Relaxed structures from a DFT study of one Ne atom in hydrogenated amorphous carbon (a-C:H) with 36% H (modelled as C96H54)

They can include metastable forms, forms that only their symmetry keeps from distorting, and reference structures, such as a clean host or a free molecule. Many lattices were held, and may come from another functional. Learned potentials proposed many of the starting structures, and made any amorphous part.

A cell of the film with one added Ne (96 C, 54 H and 1 Ne atoms), relaxed in r2SCAN+rVV10:
151
Lattice="10.3738 -0.4074 0.0227 -0.4017 10.5563 0.1752 0.0237 0.1785 10.1646" pbc="T T T"
C 5.769 2.319 0.23
C 5.97 4.819 0.244
C 5.148 7.209 0.186
C 3.747 9.307 0.319
H 1.255 9.353 0.3
C 4.98 3.682 0.378
C 4.975 1.031 0.643
C 3.404 1.383 0.567
H 9.659 6.009 0.705
C 6.173 6.203 0.831
C 0.764 2.184 0.861
H 10.136 2.207 0.936
H 6.66 2.402 0.857
H 7.208 8.911 0.871
H 2.094 6.356 0.988
C 8.715 6.44 1.034
H 2.847 0.591 1.08
C 3.163 6.239 1.126
H 3.028 9.669 1.05
C 4.554 8.316 1.15
C 3.072 2.631 1.269
H 1.249 7.889 1.295
H 0.711 1.23 1.415
C 1.824 3.049 1.464
C 4.092 3.642 1.557
H 1.086 5.065 1.947
C 6.917 8.927 1.924
C 5.402 0.304 1.992
C 3.307 4.902 1.988
H 7.401 1.137 2.113
C 3.704 7.383 2.083
C 5.432 9.282 2.067
C 8.58 7.007 2.243
H -0.342 9.504 2.205
C 1.852 4.344 2.254
C 1.421 8.307 2.272
H 4.734 3.313 2.382
C 6.154 6.434 2.372
H 7.573 9.66 2.403
H 4.515 0.288 2.647
C 7.211 7.566 2.633
C 6.54 0.956 2.771
H 6.561 5.539 2.867
C 2.597 8.081 2.877
C 0.194 8.86 2.916
H 9.466 4.537 2.982
C 4.695 6.676 3.059
C 9.74 7.184 3.145
H 5.199 9.001 3.096
C 3.972 5.286 3.338
H 8.35 2.89 3.423
H 6.894 0.185 3.47
H 4.833 4.638 3.536
H 1.2 0.133 3.695
C 6.382 2.135 3.682
H 7.231 7.786 3.708
C 1.804 4.125 3.771
H 2.103 3.071 3.928
C -0.101 6.642 3.899
C 7.431 2.902 4.001
C 9.808 4.838 3.979
C 0.53 9.658 4.164
H -0.026 3.259 4.289
C 2.71 8.424 4.31
H 4.509 3.008 4.363
C 2.942 4.9 4.408
C 4.855 7.312 4.402
C 0.453 4.232 4.488
H 0.784 6.881 4.485
H 8.925 4.777 4.611
C 5.287 2.314 4.694
H -0.356 9.755 4.802
H 4.76 1.376 4.894
C 1.692 9.107 4.937
H 5.765 7.071 4.953
C 3.87 7.969 5.048
C 7.367 3.462 5.401
H 9.043 2.155 5.51
H 7.335 4.558 5.476
H 5.562 10.332 5.597
C 3.079 4.678 5.743
H 5.039 5.475 5.786
H 8.778 6.703 5.832
C 6.061 2.843 5.934
C 0.635 4.227 5.986
C 6.699 0.245 6.064
H 3.681 10.396 6.092
C 8.556 2.838 6.215
H 7.742 9.218 6.201
C 1.808 9.494 6.327
H 3.789 2.042 6.548
C 1.901 4.195 6.544
C 4.379 4.951 6.481
C 4.006 8.336 6.512
H 9.661 0.695 6.596
C 7.449 10.203 6.562
C 6.505 1.567 6.75
H 5.075 8.558 6.67
C 9.727 3.72 6.837
C 8.526 6.253 6.787
H -0.246 9.581 6.81
C 3.245 9.643 6.764
C 5.172 3.661 6.949
C 0.768 9.786 7.142
C 8.762 0.51 7.208
H 2.472 1.186 7.305
C 7.929 1.859 7.28
C 9.092 5.019 7.333
C 4.306 2.484 7.396
C 4.057 5.889 7.629
C 3.693 7.301 7.583
H 7.083 7.678 7.6
C 7.639 6.75 7.684
C 5.471 1.579 7.93
C 2.075 3.607 7.91
H 9.795 1.951 7.991
C 2.647 0.632 8.225
C 9.992 2.989 8.178
C 3.359 10.145 8.181
C 5.712 3.889 8.386
C 9.296 -0.095 8.533
C 4.999 0.289 8.507
C 3.351 2.982 8.497
C 1.015 10.327 8.537
C 0.99 3.209 8.607
C 8.623 4.843 8.588
H 8.955 9.373 8.555
C 7.732 2.37 8.719
C 3.377 7.687 8.846
C 6.227 2.543 8.914
C 4.02 5.469 8.918
C 7.599 5.888 8.924
C 0.359 0.635 9.092
C 8.814 3.453 9.087
C 6.434 4.975 9.131
C 4.345 4.033 9.171
Ne 1.002 6.024 9.184
C 2.999 9.045 9.238
H 8.542 -0.003 9.322
C 2.738 1.742 9.313
H 0.905 8.271 9.285
H 7.998 1.552 9.392
C 1.174 2.036 9.535
H 5.644 7.849 9.477
C 1.464 9.195 9.451
C 4.997 0.098 9.829
C 3.844 6.635 9.877
H 7.544 7.749 9.944
H 0.25 0.176 10.08
H 9.017 3.419 10.16
C 7.585 6.705 10.268

A cell of the film with one added Ne (96 C, 54 H and 1 Ne atoms), relaxed in r2SCAN+rVV10:
151
Lattice="10.3738 -0.4074 0.0227 -0.4017 10.5563 0.1752 0.0237 0.1785 10.1646" pbc="T T T"
C 5.768 2.318 0.229
C 5.973 4.818 0.245
C 5.147 7.209 0.185
H 1.236 9.317 0.289
C 3.742 9.305 0.318
C 4.981 3.682 0.378
C 4.97 1.031 0.641
C 3.401 1.383 0.564
H 9.663 6.019 0.698
C 6.175 6.203 0.831
C 0.767 2.174 0.861
H 10.133 2.183 0.945
H 6.659 2.399 0.856
H 7.199 8.916 0.869
H 2.089 6.346 0.968
C 8.718 6.448 1.033
H 3.02 9.666 1.047
H 2.844 0.59 1.075
C 3.16 6.233 1.12
C 4.55 8.315 1.15
C 3.07 2.629 1.268
H 1.253 7.886 1.298
H 0.731 1.216 1.407
C 1.822 3.045 1.466
C 4.091 3.639 1.556
H 1.084 5.061 1.947
C 6.911 8.931 1.923
C 5.391 0.307 1.992
C 3.304 4.898 1.986
H 7.38 1.149 2.104
C 3.702 7.378 2.081
C 5.425 9.284 2.068
C 8.581 7.014 2.242
H -0.333 9.512 2.215
C 1.85 4.341 2.255
C 1.425 8.305 2.275
H 4.731 3.311 2.382
C 6.156 6.434 2.371
H 7.564 9.665 2.4
H 4.502 0.29 2.644
C 7.21 7.57 2.631
C 6.526 0.966 2.768
H 6.565 5.54 2.866
C 2.599 8.073 2.88
C 0.2 8.86 2.92
H 9.467 4.544 2.986
C 4.696 6.671 3.056
C 9.74 7.189 3.147
H 5.193 9.002 3.097
C 3.973 5.283 3.335
H 8.321 2.941 3.405
H 6.887 0.197 3.465
Ne 9.404 0.702 3.504
H 4.832 4.633 3.533
H 1.235 0.116 3.707
C 6.371 2.146 3.681
H 7.23 7.79 3.706
C 1.803 4.125 3.773
H 2.098 3.071 3.933
C -0.105 6.648 3.905
C 7.412 2.926 3.996
C 9.807 4.843 3.984
C 0.547 9.646 4.171
H -0.029 3.267 4.293
C 2.718 8.41 4.312
H 4.497 3.005 4.371
C 2.943 4.899 4.408
C 4.862 7.305 4.4
C 0.452 4.237 4.491
H 0.778 6.889 4.494
H 8.924 4.78 4.616
C 5.28 2.314 4.699
H -0.335 9.751 4.811
H 4.759 1.373 4.901
H 5.775 7.064 4.946
C 1.702 9.089 4.942
C 3.88 7.962 5.049
C 7.356 3.476 5.402
H 9.039 2.175 5.507
H 7.319 4.571 5.484
H 5.562 10.335 5.595
C 3.08 4.681 5.744
H 5.042 5.473 5.784
H 8.796 6.71 5.842
C 6.056 2.846 5.936
C 0.636 4.231 5.989
C 6.7 0.25 6.059
H 3.684 10.393 6.09
C 8.552 2.852 6.215
H 7.748 9.227 6.188
C 1.815 9.485 6.328
H 3.786 2.045 6.55
C 1.902 4.201 6.547
C 4.381 4.951 6.481
C 4.013 8.332 6.512
H 9.665 0.706 6.585
C 7.453 10.211 6.551
C 6.505 1.57 6.748
H 5.083 8.554 6.672
C 9.73 3.727 6.84
C 8.541 6.26 6.797
H -0.241 9.576 6.805
C 3.25 9.639 6.764
C 5.171 3.661 6.95
C 0.772 9.783 7.137
C 8.765 0.518 7.198
H 2.471 1.183 7.304
C 7.929 1.866 7.276
C 9.112 5.03 7.346
C 4.304 2.486 7.397
C 4.061 5.887 7.628
C 3.696 7.298 7.582
H 7.084 7.675 7.6
C 7.646 6.75 7.688
C 5.47 1.579 7.93
C 2.075 3.621 7.916
H 9.801 1.953 7.988
C 2.647 0.629 8.224
C 9.993 2.991 8.178
C 3.361 10.143 8.18
C 5.714 3.888 8.387
C 9.297 -0.092 8.521
C 4.999 0.288 8.506
C 3.351 2.985 8.499
H 8.955 9.376 8.54
C 1.015 10.322 8.533
C 0.989 3.221 8.613
C 8.64 4.85 8.601
C 7.733 2.373 8.717
C 3.377 7.684 8.845
C 6.227 2.542 8.913
C 4.024 5.468 8.916
C 7.604 5.888 8.928
C 0.36 0.635 9.085
C 8.817 3.453 9.089
C 6.439 4.974 9.133
C 4.348 4.034 9.172
H 0.919 8.244 9.249
C 2.999 9.041 9.235
H 8.542 -0.002 9.308
C 2.736 1.743 9.311
H 8.001 1.553 9.387
C 1.461 9.178 9.438
C 1.175 2.039 9.533
H 5.643 7.85 9.477
C 4.993 0.097 9.829
C 3.846 6.632 9.875
H 7.543 7.752 9.943
H 0.249 0.175 10.073
H 9.022 3.409 10.161
C 7.586 6.708 10.269

A cell of the film with one added Ne (96 C, 54 H and 1 Ne atoms), relaxed in r2SCAN+rVV10:
151
Lattice="10.3738 -0.4074 0.0227 -0.4017 10.5563 0.1752 0.0237 0.1785 10.1646" pbc="T T T"
C 5.767 2.321 0.235
C 5.15 7.21 0.19
C 5.97 4.819 0.25
H 1.238 9.311 0.282
C 3.743 9.309 0.319
C 4.978 3.684 0.382
C 4.974 1.032 0.648
C 3.404 1.384 0.573
H 9.662 6.01 0.707
C 6.174 6.203 0.836
C 0.765 2.18 0.868
H 10.135 2.201 0.946
H 6.658 2.405 0.863
H 7.204 8.908 0.873
H 2.087 6.347 0.963
C 8.716 6.44 1.04
H 3.019 9.668 1.047
H 2.846 0.591 1.083
C 3.158 6.238 1.119
C 4.551 8.316 1.151
C 3.071 2.631 1.276
H 1.243 7.881 1.297
H 0.716 1.225 1.419
C 1.823 3.047 1.47
C 4.09 3.643 1.56
C 6.914 8.926 1.926
C 5.4 0.303 1.996
C 3.302 4.903 1.987
H 1.082 5.063 1.95
H 7.4 1.135 2.116
C 3.697 7.384 2.08
C 5.429 9.281 2.069
C 8.578 7.006 2.249
H -0.35 9.498 2.201
C 1.849 4.344 2.256
C 1.416 8.307 2.27
H 4.733 3.318 2.385
C 6.151 6.435 2.376
H 7.57 9.659 2.403
C 7.208 7.566 2.637
H 4.514 0.289 2.652
C 6.539 0.954 2.774
H 6.556 5.54 2.873
C 2.592 8.084 2.875
C 0.19 8.861 2.914
H 9.466 4.536 2.987
C 4.689 6.677 3.058
H 5.196 8.999 3.098
C 9.739 7.184 3.15
C 3.967 5.288 3.338
H 8.352 2.885 3.428
H 6.894 0.183 3.473
H 4.828 4.641 3.536
H 1.192 0.145 3.674
C 6.383 2.133 3.686
H 7.228 7.787 3.712
C 1.804 4.122 3.773
H 2.105 3.069 3.929
C -0.097 6.64 3.899
C 7.433 2.898 4.005
C 9.81 4.836 3.984
C 0.529 9.671 4.154
H -0.028 3.253 4.281
C 2.709 8.438 4.305
H 4.512 3.01 4.366
C 2.94 4.899 4.41
C 4.848 7.314 4.399
C 0.452 4.224 4.489
H 0.797 6.879 4.472
H 8.928 4.777 4.616
C 5.289 2.314 4.697
H -0.355 9.769 4.795
H 4.758 1.377 4.897
C 1.696 9.133 4.928
H 5.757 7.07 4.952
C 3.868 7.979 5.045
C 7.37 3.458 5.405
H 9.042 2.146 5.516
H 7.338 4.553 5.479
H 5.568 10.334 5.596
C 3.079 4.674 5.745
H 5.04 5.469 5.779
H 8.746 6.676 5.823
C 6.063 2.841 5.939
C 0.635 4.208 5.987
C 6.702 0.244 6.069
H 3.699 10.409 6.097
C 8.557 2.831 6.221
H 7.743 9.216 6.21
C 1.815 9.529 6.314
C 1.902 4.182 6.544
C 4.382 4.95 6.48
C 4.011 8.347 6.507
H 9.66 0.693 6.604
H 3.79 2.045 6.552
C 7.449 10.201 6.571
H 5.08 8.575 6.655
C 6.506 1.566 6.755
C 9.727 3.711 6.841
C 8.504 6.233 6.785
H -0.239 9.616 6.792
C 3.251 9.656 6.762
C 5.175 3.661 6.953
Ne 0.978 6.887 7.096
C 0.774 9.821 7.127
C 8.761 0.507 7.218
H 2.476 1.194 7.315
C 7.929 1.857 7.287
C 9.086 5.009 7.337
C 4.306 2.487 7.4
C 4.068 5.893 7.626
C 3.718 7.31 7.583
H 7.063 7.658 7.598
C 7.627 6.735 7.686
C 5.471 1.581 7.935
C 2.075 3.615 7.918
H 9.803 1.946 8
C 2.65 0.636 8.232
C 9.993 2.985 8.184
C 3.363 10.15 8.183
C 5.715 3.889 8.391
C 9.299 -0.097 8.541
C 5 0.292 8.511
C 3.352 2.987 8.503
C 1.018 10.331 8.533
C 0.99 3.22 8.62
C 8.632 4.841 8.599
H 8.96 9.371 8.562
C 7.732 2.369 8.725
C 3.394 7.693 8.843
C 6.227 2.543 8.919
C 4.025 5.472 8.915
C 7.601 5.883 8.932
C 0.365 0.637 9.096
C 8.817 3.448 9.095
C 6.437 4.973 9.139
C 4.347 4.037 9.173
H 0.922 8.244 9.24
C 3.004 9.046 9.233
H 8.547 -0.006 9.333
C 2.739 1.746 9.32
H 7.996 1.55 9.398
C 1.464 9.178 9.43
C 1.176 2.041 9.543
H 5.649 7.852 9.484
C 4.995 0.1 9.833
C 3.851 6.637 9.874
H 7.548 7.747 9.946
H 0.263 0.175 10.084
H 9.021 3.409 10.167
C 7.587 6.704 10.273

A cell of the film with one added Ne (96 C, 54 H and 1 Ne atoms), relaxed in r2SCAN+rVV10:
151
Lattice="10.3738 -0.4074 0.0227 -0.4017 10.5563 0.1752 0.0237 0.1785 10.1646" pbc="T T T"
C 5.767 2.319 0.232
C 5.971 4.818 0.246
C 5.149 7.21 0.184
H 1.244 9.322 0.302
C 3.744 9.307 0.319
C 4.979 3.683 0.379
C 4.972 1.031 0.644
C 3.4 1.384 0.569
H 9.659 6.007 0.699
C 6.173 6.204 0.831
C 0.763 2.184 0.862
H 10.133 2.205 0.938
H 6.658 2.401 0.859
H 7.207 8.912 0.871
H 2.092 6.348 0.963
C 8.714 6.439 1.034
H 3.023 9.667 1.05
H 2.843 0.591 1.08
C 3.162 6.237 1.118
C 4.553 8.316 1.149
C 3.068 2.632 1.273
H 1.245 7.864 1.298
H 0.712 1.23 1.415
C 1.82 3.052 1.468
C 4.089 3.643 1.557
H 1.085 5.074 1.935
C 6.916 8.927 1.924
C 5.399 0.304 1.992
C 3.305 4.904 1.985
H 7.399 1.135 2.116
C 3.702 7.382 2.079
C 5.43 9.282 2.066
C 8.577 7.003 2.243
H -0.343 9.491 2.199
C 1.847 4.354 2.25
C 1.417 8.291 2.271
H 4.731 3.316 2.383
C 6.153 6.434 2.371
H 7.571 9.659 2.404
H 4.513 0.287 2.648
C 7.209 7.565 2.632
C 6.537 0.955 2.772
H 6.559 5.539 2.866
C 2.595 8.076 2.875
C 0.191 8.846 2.912
H 9.464 4.534 2.986
C 4.694 6.676 3.055
C 9.734 7.18 3.148
H 5.197 9 3.096
C 3.972 5.289 3.335
H 8.351 2.885 3.428
H 6.89 0.183 3.472
H 4.83 4.64 3.534
H 1.253 0.102 3.625
C 6.382 2.134 3.684
H 7.23 7.785 3.707
C 1.802 4.144 3.769
H 2.113 3.098 3.91
C -0.11 6.64 3.905
C 7.432 2.9 4.004
C 9.802 4.837 3.984
C 0.543 9.657 4.144
H -0.021 3.266 4.304
C 2.709 8.419 4.308
H 4.51 3.013 4.364
C 2.942 4.913 4.408
C 4.856 7.313 4.398
C 0.454 4.242 4.495
H 0.774 6.881 4.493
H 8.919 4.773 4.615
C 5.287 2.316 4.695
H -0.341 9.813 4.773
H 4.757 1.379 4.896
H 5.768 7.074 4.947
C 1.689 9.097 4.936
C 3.87 7.966 5.047
Ne 1.367 1.583 5.361
C 7.367 3.464 5.403
H 9.049 2.164 5.516
H 7.332 4.56 5.474
H 5.558 10.334 5.601
C 3.081 4.691 5.744
H 5.047 5.476 5.784
H 8.786 6.706 5.84
C 6.061 2.845 5.936
C 0.636 4.254 5.994
C 6.697 0.247 6.067
H 3.666 10.394 6.089
C 8.558 2.845 6.221
H 7.738 9.218 6.208
C 1.801 9.473 6.332
H 3.786 2.045 6.549
C 4.385 4.954 6.48
C 4.006 8.335 6.51
H 9.656 0.693 6.601
C 1.9 4.224 6.553
C 7.446 10.204 6.567
H 5.075 8.56 6.667
C 6.504 1.569 6.751
C 9.729 3.731 6.843
C 8.533 6.258 6.796
H -0.251 9.566 6.815
C 3.239 9.637 6.765
C 5.172 3.662 6.95
C 0.764 9.763 7.149
C 8.759 0.51 7.213
H 2.473 1.181 7.313
C 7.929 1.862 7.283
C 9.105 5.029 7.346
C 4.303 2.488 7.397
C 4.065 5.89 7.628
C 3.696 7.3 7.582
H 7.076 7.672 7.601
C 7.639 6.748 7.688
C 5.468 1.58 7.931
C 2.074 3.627 7.918
H 9.799 1.955 7.99
C 2.643 0.625 8.23
C 9.992 2.993 8.181
C 3.356 10.141 8.182
C 5.713 3.888 8.388
C 9.292 -0.095 8.538
C 4.995 0.289 8.507
C 3.349 2.987 8.499
C 1.012 10.316 8.541
C 0.988 3.221 8.614
C 8.636 4.851 8.602
H 8.948 9.373 8.561
C 7.732 2.373 8.721
C 3.377 7.684 8.845
C 6.226 2.542 8.916
C 4.026 5.47 8.916
C 7.601 5.888 8.929
C 0.358 0.633 9.094
C 8.815 3.454 9.091
C 6.438 4.973 9.134
C 4.347 4.035 9.172
C 2.999 9.041 9.239
H 8.54 0 9.328
C 2.735 1.744 9.314
H 0.918 8.243 9.27
H 7.999 1.555 9.394
C 1.173 2.04 9.536
H 5.646 7.851 9.477
C 1.462 9.178 9.451
C 4.993 0.098 9.829
C 3.849 6.634 9.874
H 7.544 7.751 9.946
H 0.251 0.178 10.084
H 9.018 3.412 10.164
C 7.584 6.706 10.269

A cell of the film with one added Ne (96 C, 54 H and 1 Ne atoms), relaxed in r2SCAN+rVV10:
151
Lattice="10.3738 -0.4074 0.0227 -0.4017 10.5563 0.1752 0.0237 0.1785 10.1646" pbc="T T T"
C 5.756 2.33 0.224
C 5.959 4.828 0.24
C 5.14 7.22 0.18
H 1.226 9.32 0.273
C 3.732 9.318 0.309
C 4.967 3.694 0.371
C 4.963 1.041 0.638
C 3.392 1.393 0.563
H 9.652 6.021 0.697
C 6.163 6.212 0.826
C 0.754 2.189 0.858
H 10.124 2.208 0.937
H 6.646 2.414 0.852
H 7.194 8.918 0.864
H 2.076 6.357 0.953
C 8.706 6.45 1.03
H 3.009 9.678 1.037
H 2.835 0.6 1.073
C 3.147 6.247 1.108
C 4.54 8.326 1.141
C 3.06 2.64 1.266
H 1.23 7.888 1.289
H 0.707 1.233 1.409
C 1.812 3.056 1.461
C 4.079 3.653 1.55
H 1.07 5.072 1.94
C 6.903 8.935 1.917
C 5.389 0.313 1.986
C 3.291 4.912 1.977
H 7.389 1.146 2.105
C 3.686 7.393 2.071
C 5.418 9.291 2.059
C 1.838 4.353 2.246
C 8.568 7.016 2.24
H 10.013 9.101 2.214
C 1.404 8.316 2.262
H 4.722 3.327 2.375
C 6.14 6.444 2.366
H 7.559 9.668 2.395
H 4.503 0.299 2.642
C 7.197 7.575 2.627
C 6.529 0.964 2.763
H 6.545 5.548 2.863
C 2.581 8.093 2.865
C 0.179 8.872 2.906
H 9.451 4.55 2.981
C 4.677 6.686 3.047
C 9.728 7.195 3.143
H 5.185 9.009 3.089
C 3.956 5.297 3.328
H 8.34 2.897 3.417
H 6.884 0.193 3.462
H 4.817 4.65 3.526
H 1.188 0.155 3.662
C 6.372 2.143 3.675
H 7.217 7.796 3.703
C 1.792 4.133 3.763
H 2.092 3.079 3.92
C -0.111 6.653 3.895
C 7.421 2.909 3.994
C 9.798 4.848 3.978
C 0.52 9.683 4.144
H -0.04 3.265 4.27
C 2.699 8.447 4.295
H 4.5 3.019 4.356
C 2.928 4.909 4.4
C 4.838 7.324 4.389
C 0.44 4.236 4.48
H 0.778 6.894 4.475
H 8.916 4.788 4.612
C 5.277 2.323 4.687
H 10.011 9.38 4.807
H 4.747 1.387 4.886
H 5.746 7.079 4.941
C 1.686 9.142 4.918
C 3.857 7.989 5.035
C 7.357 3.468 5.394
H 9.031 2.157 5.505
H 7.325 4.564 5.47
H 5.555 10.344 5.585
C 3.067 4.684 5.735
H 5.028 5.478 5.769
H 8.736 6.686 5.814
C 6.051 2.851 5.928
C 0.624 4.218 5.977
C 6.689 0.254 6.058
H 3.687 10.419 6.087
C 8.545 2.841 6.21
H 7.73 9.225 6.198
C 1.804 9.537 6.305
H 3.778 2.055 6.542
C 1.891 4.191 6.534
C 4.371 4.959 6.47
C 4.001 8.357 6.498
H 9.648 0.702 6.593
H 5.07 8.586 6.646
C 7.437 10.21 6.559
C 6.494 1.576 6.744
C 9.716 3.72 6.83
C 8.494 6.243 6.775
H -0.251 9.623 6.783
C 3.24 9.665 6.752
C 5.163 3.67 6.942
Ne 0.964 6.88 7.149
C 0.762 9.828 7.118
C 8.75 0.516 7.206
H 2.464 1.203 7.305
C 7.918 1.866 7.276
C 9.075 5.018 7.327
C 4.295 2.496 7.39
C 4.057 5.902 7.616
C 3.708 7.32 7.572
H 7.053 7.668 7.589
C 7.617 6.745 7.677
C 5.459 1.59 7.924
C 2.064 3.625 7.908
H 9.792 1.955 7.988
C 2.639 0.645 8.222
C 9.982 2.995 8.173
C 3.351 10.159 8.173
C 5.703 3.898 8.38
C 9.287 -0.087 8.53
C 4.989 0.302 8.501
C 3.341 2.996 8.493
C 1.006 10.34 8.523
C 0.978 3.23 8.609
C 8.622 4.85 8.589
H 8.949 9.381 8.551
C 7.721 2.378 8.714
C 3.384 7.702 8.833
C 6.216 2.553 8.908
C 4.014 5.482 8.905
C 7.59 5.892 8.922
C 0.353 0.646 9.085
C 8.805 3.457 9.084
C 6.426 4.982 9.129
C 4.336 4.046 9.163
H 0.91 8.254 9.232
C 2.993 9.055 9.223
H 8.535 0.003 9.321
C 2.728 1.756 9.31
H 7.984 1.559 9.387
C 1.453 9.187 9.421
C 1.165 2.05 9.532
H 5.639 7.861 9.474
C 4.984 0.109 9.823
C 3.84 6.646 9.864
H 7.537 7.756 9.936
H 0.251 0.184 10.073
H 9.01 3.417 10.156
C 7.576 6.713 10.263

A cell of the film with one added Ne (96 C, 54 H and 1 Ne atoms), relaxed in r2SCAN+rVV10:
151
Lattice="10.5787 -0.1327 0.0461 -0.1333 10.3757 0.0288 0.0463 0.0286 10.0844" pbc="T T T"
C 0.4 3.866 0.127
C 8.767 4.687 0.086
C 3.676 1.173 0.183
C 4.029 6.949 0.176
H 6.416 7.844 0.317
H 5.6 3.563 0.441
H 4.934 6.369 0.375
C 10.253 1.014 0.497
C 2.924 3.521 0.522
C 1.516 6.796 0.463
C 8.554 9.332 0.528
C 8.026 2.484 0.644
C 2.83 6.043 0.627
C 0.034 6.368 0.63
C 1.482 3.021 0.652
H 5.639 0.607 0.771
C 1.258 1.675 0.78
C 7.668 3.947 0.827
C 10.125 4.796 0.813
C 2.526 0.868 0.929
H 7.168 1.856 0.904
C 4.079 8.303 0.909
C 2.646 8.82 0.922
C 9.658 10.015 0.948
H 8.392 8.391 1.049
H 0.652 8.563 1.053
C 9.273 1.925 1.361
C 1.512 7.975 1.383
H 4.499 4.488 1.649
H 10.215 6.71 1.581
H 3.014 5.784 1.651
H 9.844 2.716 1.834
H 10.166 9.624 1.826
C 2.443 10.033 1.759
H 4.454 2.764 1.875
C 3.824 3.659 1.868
H 7.509 4.303 1.854
H 9.998 4.591 1.886
H 4.566 8.272 1.889
H 8.926 1.308 2.197
H 9.055 8.382 2.668
H 1.207 5.437 2.824
C 1.269 7.69 2.88
H 0.207 7.812 3.067
C 2.266 9.92 3.102
C 1.716 6.329 3.179
C 3.448 3.806 3.338
H 6.563 7.941 3.274
Ne 6.658 0.401 3.361
H 7.369 6.381 3.38
H 2.249 0.464 3.64
C 8.679 8.092 3.633
C 2.903 6.28 3.779
C 7.365 7.4 3.801
H 3.542 2.871 3.895
H 4.204 8.052 3.909
C 2.045 8.594 3.861
C 3.389 4.913 4.108
H 9.526 5.442 4.391
C 3.268 7.688 4.352
H 9.84 2.865 4.464
H 5.182 6.075 4.566
H 8.124 3.159 4.707
C 9.265 8.402 4.791
C 9.121 3.34 5.147
H 5.609 8.885 5.081
C 10.386 9.306 5.113
C 1.224 8.909 5.201
C 9.35 4.836 5.28
H 1.535 5.4 5.325
C 7.164 7.395 5.331
H 0.585 6.876 5.438
C 3.602 4.979 5.6
C 4.905 5.893 5.61
H 7.097 6.364 5.666
C 10.119 0.025 5.809
C 5.966 8.196 5.858
H 5.695 5.265 6.003
C 3.468 7.787 5.953
C 8.427 7.978 5.956
C 2.117 9.817 5.992
H 4.563 3.036 6.058
C 2.264 5.51 6.117
C 1.011 7.595 6.14
C 0.517 1.148 6.192
C 1.821 0.775 6.277
C 4.857 7.239 6.334
C 8.758 0.122 6.38
C 3.261 9.21 6.409
H 5.629 0.5 6.511
H 0.803 3.249 6.469
C 3.978 3.854 6.469
C 9.221 5.354 6.516
H 2.55 1.499 6.639
C 9.229 2.778 6.583
H 6.77 3.846 6.595
C 2.356 6.929 6.639
C 7.921 9.327 6.62
H 7.355 1.679 6.764
C 0.103 2.475 6.812
H 1.868 4.882 6.914
C 9.183 6.911 6.893
C 8.4 1.488 6.997
C 6.47 9.041 7.085
H 5.764 2.261 7.176
C -0.062 7.773 7.219
H 10.249 8.703 7.321
C 8.762 4.121 7.434
C 5.477 10.21 7.414
C 7.234 4.161 7.533
C 4.009 9.761 7.576
H 6.944 5.2 7.7
H 3.629 0.318 7.813
C 3.809 3.985 7.811
H 8.618 6.89 7.814
C 5.201 7.068 7.873
H 5.485 6.028 8.037
C 2.761 6.669 8.189
C 6.372 8.011 8.247
C 5.686 2.248 8.26
C 0.305 2.297 8.317
H 7.279 7.419 8.262
H 1.354 2.043 8.492
H 10.311 0.08 8.619
C 8.506 1.345 8.579
C 4.359 2.878 8.62
C 3.097 5.089 8.558
C 0.361 7.407 8.587
C 5.932 0.759 8.677
C 6.811 3.271 8.735
C 4.011 7.359 8.711
C 3.808 8.866 8.809
C 9.116 3.833 8.905
C 7.4 0.428 9.028
C 10.011 1.063 9.004
C 10.485 3.361 9.111
C 1.734 7.407 9.117
H 1.752 9.686 9.132
C 8.142 2.639 9.202
C 2.403 8.863 9.441
H 9.019 7.109 9.48
C 10.074 6.933 9.575
C 6.281 8.667 9.664
C 3.717 2.532 9.762
H 6.183 5.107 9.808
C 7.445 9.666 9.761
C 2.958 4.869 9.883
H 8.394 5.682 9.93
C 4.816 9.227 9.939
C 5.026 0.373 10.013
C 6.472 4.074 10.022
